Ga4GeSb2Te (Fmm2)

Ga4GeSb2Te was built from Ga4GeSb2Te (I-42m; itself a constructed crystal) by rearranging the Ge and Te atoms into a pattern of space group Fmm2.

We optimised the atoms and lattice with plane-wave r2SCAN in VASP, keeping the symmetry. We then ran G0W0@r2SCAN (VASP) on the result. For comparison we relaxed it with PBEsol (GPAW).

Computing times, on virtual CPUs of a shared Intel Xeon server
Method | k-points | One run
r2SCAN (VASP) | 3×3×3 | not given
r2SCAN (GPAW) | 3×3×3 | 33 min on 8 CPUs
PBEsol (GPAW) | 3×3×3 | 9.2 min on 8 CPUs
MS2 (GPAW) | 3×3×3 | 30 min on 8 CPUs
HLE17 (VASP) | 3×3×3 | not given
MN15 (VASP) | 2×2×2 | not given
HSE06 (VASP) | 2×2×2 | not given
G0W0@r2SCAN (VASP) | 2×2×2 | not given
One run is the wall time to compute the 24-atom cell from scratch, at fixed geometry with those k-points, plus any analysis of its bands, orbitals and charges, which differs between methods.

The G0W0@r2SCAN gap is rough, as its basis and k-mesh aren't fully converged. Spin-orbit coupling is left out of the properties listed below, though the crystal holds Sb and Te.

Band gap (eV): r2SCAN gives 0.38, G0W0@r2SCAN gives 0.73, PBEsol gives 0.04
Formation energy (eV/atom): r2SCAN gives −0.217, PBEsol gives −0.130
Volume per atom (Å³): r2SCAN gives 27.73, PBEsol gives 27.53
Harmonic-mean electron mass (m_e): r2SCAN gives 0.028

In r2SCAN the gap is direct in this ordered cell. MN15 typically makes a semiconductor's gap 1.1 eV too wide. The hybrid MN15 in the program VASP disagrees on the band gap, giving 1.65 eV.

At 0 K, the machine-learned potential SevenNet-0+D3(BJ) finds no imaginary vibration at the zone centre. In r2SCAN another ordering, of space group Fmm2, lies 12 meV/atom lower.

data_Ga4GeSb2Te
_symmetry_space_group_name_H-M 'Fmm2'
_symmetry_Int_Tables_number 42
_cell_length_a 8.587
_cell_length_b 25.623
_cell_length_c 12.099
_cell_angle_alpha 90
_cell_angle_beta 90
_cell_angle_gamma 90
loop_
_atom_site_label
_atom_site_fract_x
_atom_site_fract_y
_atom_site_fract_z
Ga1 0.2195 0 0.1226
Ga2 0.2237 0.1665 0.1226
Ga3 0 0.0838 0.3635
Ga4 0 0.2585 0.377
Ga5 0 0.417 0.3926
Ge1 0 0 0.994
Te1 0 0.3326 0.0019
Sb1 0.261 0.0832 0.2504
Sb2 0.25 0.25 0.2501
Te2 0 0 0.5034
Ge2 0 0.3349 0.4977